Relaxed point defects in ZnIn2SnO6 (R3)

Each is one defect in a periodic cell, named by the atoms that it adds and removes. Nearby atoms may have rearranged, and its site needn't be the most stable one. Unless it was free, the lattice is the bulk crystal's, which may come from another functional.

Co in place of one In atom (CoIn11O36Sn6Zn6), loosely relaxed in r2SCAN:
60
Lattice="-2.6992 7.7919 -4.7756 -5.3984 6.2335 4.7756 5.3984 6.2335 4.7756" pbc="T T T"
Zn -2.697 7.794 -4.764
O -3.457 9.129 -3.057
Sn -2.711 10.827 -2.181
Co -2.706 7.796 -1.828
O -1.958 9.367 -0.859
O -1.712 6.365 -0.847
O 0.753 7.652 -0.755
O 1.102 10.85 -0.75
O -4.292 10.86 -0.765
O -1.955 12.245 -0.762
Zn -2.67 4.755 -0.059
Zn -5.319 9.284 -0.059
Zn -0.095 9.331 -0.04
Zn -2.703 14.002 0.016
In -0.022 6.248 0.844
In 2.72 10.899 0.837
In -2.716 10.913 0.854
O -1.051 4.549 1.632
O 1.963 6.135 1.636
O -3.768 9.269 1.65
O -0.723 10.837 1.626
O -1.058 13.918 1.631
O 1.782 3.298 1.655
O -3.418 6.131 1.652
O -0.894 7.984 1.667
O 1.66 9.265 1.664
O -6.144 10.856 1.676
O -3.644 12.667 1.657
O 1.918 12.708 1.71
O -6.571 14.021 1.724
O -3.453 15.495 1.652
Sn -2.705 7.8 2.576
Sn 2.715 7.79 2.573
Sn -5.469 12.533 2.604
Sn 0.071 12.498 2.574
Sn -2.7 17.141 2.591
In -2.693 4.666 3.155
In 2.691 4.67 3.164
In -5.395 9.381 3.152
In 0.005 9.354 3.166
In -2.7 14.02 3.165
O 0.958 13.881 3.908
O -1.874 6.447 4.02
O 3.543 6.442 3.996
O 1.107 7.716 3.992
O -4.298 7.751 3.998
O -1.968 9.223 3.995
O 3.457 9.2 4.015
O 0.847 11.115 3.996
O -4.604 11.164 4.02
O -1.528 12.448 4.003
O -1.825 15.783 3.997
O -1.95 18.547 4.007
Zn -2.701 10.95 4.794
In -2.713 7.809 5.61
In 2.69 7.793 5.607
In 0.042 12.464 5.6
O 1.794 9.524 6.425
O -1.054 10.823 6.426
O -0.874 14.212 6.396

Co in place of one In atom (CoIn11O36Sn6Zn6, charge +2, atomic moments summing to 1.9 μB), loosely relaxed in r2SCAN:
60
Lattice="-2.6992 7.7919 -4.7756 -5.3984 6.2335 4.7756 5.3984 6.2335 4.7756" pbc="T T T"
O -1.22 7.765 -3.064
O -3.426 9.134 -3.073
Sn -2.727 10.873 -2.207
Co -2.717 7.816 -1.82
O -1.805 6.432 -0.919
O -1.975 9.235 -0.926
O -4.264 10.835 -0.77
O 0.728 7.654 -0.75
O 1.106 10.837 -0.729
O -1.959 12.211 -0.747
Zn -2.7 4.727 -0.006
Zn -5.333 9.31 0.003
Zn -2.715 14.016 0.025
Zn -0.038 9.328 0.051
In 2.729 10.899 0.84
In 0.031 6.257 0.888
In -2.744 10.971 0.906
O -1.069 4.581 1.615
O -3.43 6.137 1.618
O 2.003 6.123 1.634
O -0.892 7.984 1.65
O -3.766 9.278 1.616
O -0.74 10.804 1.609
O 1.776 3.27 1.683
O 1.654 9.27 1.67
O -6.141 10.877 1.695
O -3.65 12.707 1.666
O 1.906 12.732 1.705
O -1.038 13.915 1.653
O -3.455 15.476 1.654
Sn -2.704 7.801 2.558
Sn 2.727 7.796 2.567
Sn -5.451 12.539 2.615
Sn 0.049 12.458 2.551
Sn -2.695 17.118 2.59
In -2.702 4.664 3.157
In 2.696 4.659 3.183
In 0.005 9.343 3.194
In -5.391 9.386 3.166
In -2.698 14.034 3.191
O 1.076 13.937 3.834
O -1.884 6.442 4.011
O 3.546 6.447 3.99
O 1.108 7.701 3.984
O -4.29 7.754 3.986
O -1.978 9.232 3.98
O 3.458 9.207 4.015
O 0.841 11.149 3.993
O -4.624 11.182 4.035
O -1.497 12.468 4.008
O -1.803 15.783 4.008
O -1.951 18.535 4.003
Zn -2.694 10.949 4.797
In -2.704 7.82 5.59
In 2.679 7.784 5.591
In -0.005 12.407 5.658
O 1.803 9.527 6.415
O -1.078 10.776 6.429
O -0.85 14.218 6.379
Zn 0.002 12.468 9.482

Co in place of one In atom (CoIn11O36Sn6Zn6, charge +4, atomic moments summing to 3.7 μB), loosely relaxed in r2SCAN:
60
Lattice="-2.6992 7.7919 -4.7756 -5.3984 6.2335 4.7756 5.3984 6.2335 4.7756" pbc="T T T"
O -3.413 9.128 -3.079
Sn -2.742 10.886 -2.221
Co -2.716 7.804 -1.823
O -1.862 6.471 -0.958
O -1.989 9.196 -0.957
O -4.267 10.817 -0.77
O -1.971 12.208 -0.755
O 0.699 7.652 -0.733
O 1.108 10.82 -0.722
Zn -2.721 14.022 0.038
Zn -2.729 4.688 0.06
Zn -5.348 9.328 0.058
Zn 0.012 9.327 0.123
In 2.732 10.902 0.842
In 0.07 6.237 0.943
In -2.747 10.986 0.904
O -1.085 4.588 1.603
O -3.438 6.137 1.603
O 2.039 6.122 1.629
O -0.89 7.982 1.62
O -3.772 9.289 1.607
O -0.735 10.774 1.589
O 1.768 3.271 1.687
O 1.649 9.276 1.676
O -6.154 10.879 1.715
O -3.634 12.726 1.661
O 1.894 12.758 1.678
O -1.033 13.91 1.655
O -6.605 13.994 1.691
O -3.448 15.465 1.657
Sn -2.714 7.803 2.54
Sn 0.037 12.439 2.534
Sn 2.736 7.806 2.565
Sn -5.434 12.551 2.581
Sn -2.687 17.109 2.576
In -2.704 4.665 3.168
In 2.695 4.656 3.19
In 0.007 9.337 3.219
In -5.39 9.396 3.185
In -2.689 14.036 3.2
O 1.103 13.941 3.807
O -1.876 6.454 3.987
O 3.561 6.453 3.981
O 1.11 7.689 3.981
O -4.291 7.757 3.985
O -1.989 9.234 3.969
O 3.455 9.213 4.022
O -4.631 11.217 4.035
O 0.853 11.162 3.987
O -1.492 12.458 4.002
O -1.794 15.786 4.013
O -1.965 18.538 3.996
Zn -2.693 10.943 4.803
In -2.699 7.825 5.592
In 2.684 7.772 5.595
In -0.029 12.392 5.677
O 1.813 9.528 6.415
O -1.092 10.753 6.425
O -0.839 14.234 6.368
Zn 0.012 12.477 9.487

Co in place of one In atom (CoIn11O36Sn6Zn6, charge -1, atomic moments summing to 2.9 μB), loosely relaxed in r2SCAN:
60
Lattice="-2.6992 7.7919 -4.7756 -5.3984 6.2335 4.7756 5.3984 6.2335 4.7756" pbc="T T T"
Zn -2.698 7.793 -4.677
O -3.471 9.212 -3.115
Sn -2.706 10.837 -2.184
Co -2.698 7.799 -1.654
O -1.611 6.244 -0.779
O 0.763 7.646 -0.77
O -1.9 9.515 -0.779
O 1.102 10.844 -0.788
O -4.302 10.863 -0.766
O -1.961 12.301 -0.779
Zn -2.678 4.728 -0.045
Zn -5.357 9.309 -0.044
Zn -0.057 9.335 -0.037
Zn -2.698 14.02 0.014
In -0.025 6.23 0.826
In -2.696 10.911 0.835
In 2.704 10.901 0.831
O 1.795 3.301 1.648
O -1.049 4.552 1.646
O 1.95 6.139 1.638
O 1.647 9.25 1.641
O -0.724 10.845 1.643
O 1.857 12.645 1.649
O -3.626 12.656 1.644
O -1.056 13.932 1.634
O -3.432 15.498 1.634
O -3.431 6.134 1.651
O -0.895 7.981 1.659
O -3.765 9.269 1.652
O -6.143 10.833 1.656
O -6.484 13.991 1.66
Sn -2.706 7.797 2.572
Sn 2.703 7.787 2.575
Sn -5.459 12.515 2.586
Sn 0.069 12.504 2.577
Sn -2.7 17.151 2.581
In -2.696 4.673 3.158
In 2.689 4.674 3.165
In -5.398 9.369 3.157
In 0.001 9.36 3.152
In -2.694 14.014 3.155
O 3.543 6.442 3.992
O -1.855 6.451 3.992
O -4.298 7.742 3.993
O 1.109 7.737 3.997
O -1.957 9.207 3.996
O 3.444 9.204 3.99
O -4.562 11.138 3.998
O 0.847 11.107 3.999
O -1.567 12.418 3.993
O 0.813 13.861 3.985
O -1.848 15.789 3.992
O -1.955 18.553 3.995
Zn -2.701 10.93 4.789
In -2.703 7.797 5.606
In 2.7 7.805 5.607
In 0.023 12.478 5.591
O 1.79 9.537 6.418
O -1.061 10.828 6.414
O -0.897 14.211 6.41

Co in place of one In atom (CoIn11O36Sn6Zn6, charge +1, atomic moments summing to 1 μB), loosely relaxed in r2SCAN:
60
Lattice="-2.6992 7.7919 -4.7756 -5.3984 6.2335 4.7756 5.3984 6.2335 4.7756" pbc="T T T"
O -3.452 9.11 -3.043
Sn -2.713 10.841 -2.192
Co -2.708 7.775 -1.828
O -1.826 6.423 -0.922
O -1.971 9.31 -0.899
O -4.28 10.852 -0.773
O -1.951 12.225 -0.762
O 0.734 7.64 -0.74
O 1.105 10.843 -0.74
Zn -5.31 9.276 -0.054
Zn -2.701 4.737 -0.016
Zn -0.084 9.331 -0.011
Zn -2.705 14.003 0.028
In 2.724 10.897 0.832
In 0.043 6.244 0.902
In -2.73 10.927 0.863
O -1.051 4.567 1.623
O -3.42 6.127 1.643
O 2.01 6.134 1.642
O -0.898 7.973 1.64
O -3.774 9.276 1.64
O -0.729 10.816 1.607
O -1.062 13.912 1.636
O 1.778 3.301 1.653
O 1.661 9.266 1.664
O -6.167 10.884 1.713
O -3.641 12.678 1.664
O 1.901 12.738 1.704
O -6.573 14.024 1.719
O -3.453 15.487 1.659
Sn -2.708 7.8 2.565
Sn 2.734 7.803 2.576
Sn -5.453 12.547 2.607
Sn 0.045 12.479 2.569
Sn -2.692 17.133 2.591
In -2.691 4.666 3.162
In 2.703 4.668 3.174
In 0.007 9.342 3.168
In -5.392 9.394 3.157
In -2.701 14.029 3.182
O 0.986 13.879 3.884
O -1.873 6.45 4.015
O 3.553 6.45 4.003
O 1.11 7.703 3.982
O -4.293 7.762 3.995
O -1.969 9.228 3.979
O 3.461 9.209 4.028
O 0.84 11.118 3.987
O -4.63 11.187 4.038
O -1.525 12.452 4.007
O -1.81 15.783 4.003
O -1.948 18.542 4.009
Zn -5.381 6.242 4.737
Zn -2.695 10.945 4.795
In -2.703 7.823 5.6
In 2.679 7.782 5.606
In 0.029 12.448 5.615
O 1.804 9.522 6.426
O -1.055 10.807 6.428
O -0.857 14.224 6.388

Co in place of one In atom (CoIn11O36Sn6Zn6, charge +3, atomic moments summing to 2.8 μB), loosely relaxed in r2SCAN:
60
Lattice="-2.6992 7.7919 -4.7756 -5.3984 6.2335 4.7756 5.3984 6.2335 4.7756" pbc="T T T"
O -1.21 7.751 -3.074
O -3.415 9.127 -3.073
Sn -2.741 10.888 -2.219
Co -2.714 7.793 -1.822
O -1.995 9.185 -0.951
O -1.853 6.452 -0.942
O -4.259 10.821 -0.775
O 0.699 7.649 -0.743
O 1.111 10.839 -0.725
O -1.963 12.203 -0.749
Zn -2.72 4.702 0.035
Zn -5.339 9.312 0.02
Zn -2.716 14.026 0.038
Zn 0.012 9.335 0.093
In 2.731 10.907 0.829
In 0.068 6.247 0.926
In -2.747 10.982 0.909
O -1.078 4.593 1.611
O -3.433 6.142 1.606
O 2.03 6.122 1.633
O -0.897 7.982 1.624
O -3.767 9.283 1.605
O -0.74 10.789 1.602
O 1.77 3.26 1.695
O 1.654 9.275 1.67
O -6.155 10.881 1.709
O -3.635 12.72 1.666
O 1.892 12.756 1.695
O -1.039 13.919 1.653
O -3.453 15.471 1.658
Sn 0.029 12.446 2.54
Sn -2.708 7.804 2.552
Sn 2.735 7.802 2.568
Sn -5.432 12.542 2.598
Sn -2.693 17.117 2.588
In -2.705 4.667 3.166
In 2.699 4.659 3.191
In 0.007 9.339 3.203
In -5.388 9.388 3.175
In -2.699 14.039 3.204
O 1.084 13.931 3.819
O -1.875 6.446 4
O 3.551 6.453 3.992
O 1.111 7.699 3.98
O -4.285 7.757 3.983
O -1.977 9.234 3.974
O 3.457 9.216 4.022
O -4.634 11.196 4.036
O 0.851 11.159 3.987
O -1.497 12.466 4.004
O -1.8 15.783 4.012
O -1.953 18.54 3.998
Zn -2.693 10.946 4.797
In -2.701 7.819 5.587
In 2.682 7.781 5.59
In -0.022 12.401 5.67
O 1.809 9.528 6.418
O -1.086 10.763 6.423
O -0.845 14.227 6.377
Zn 0.008 12.475 9.474
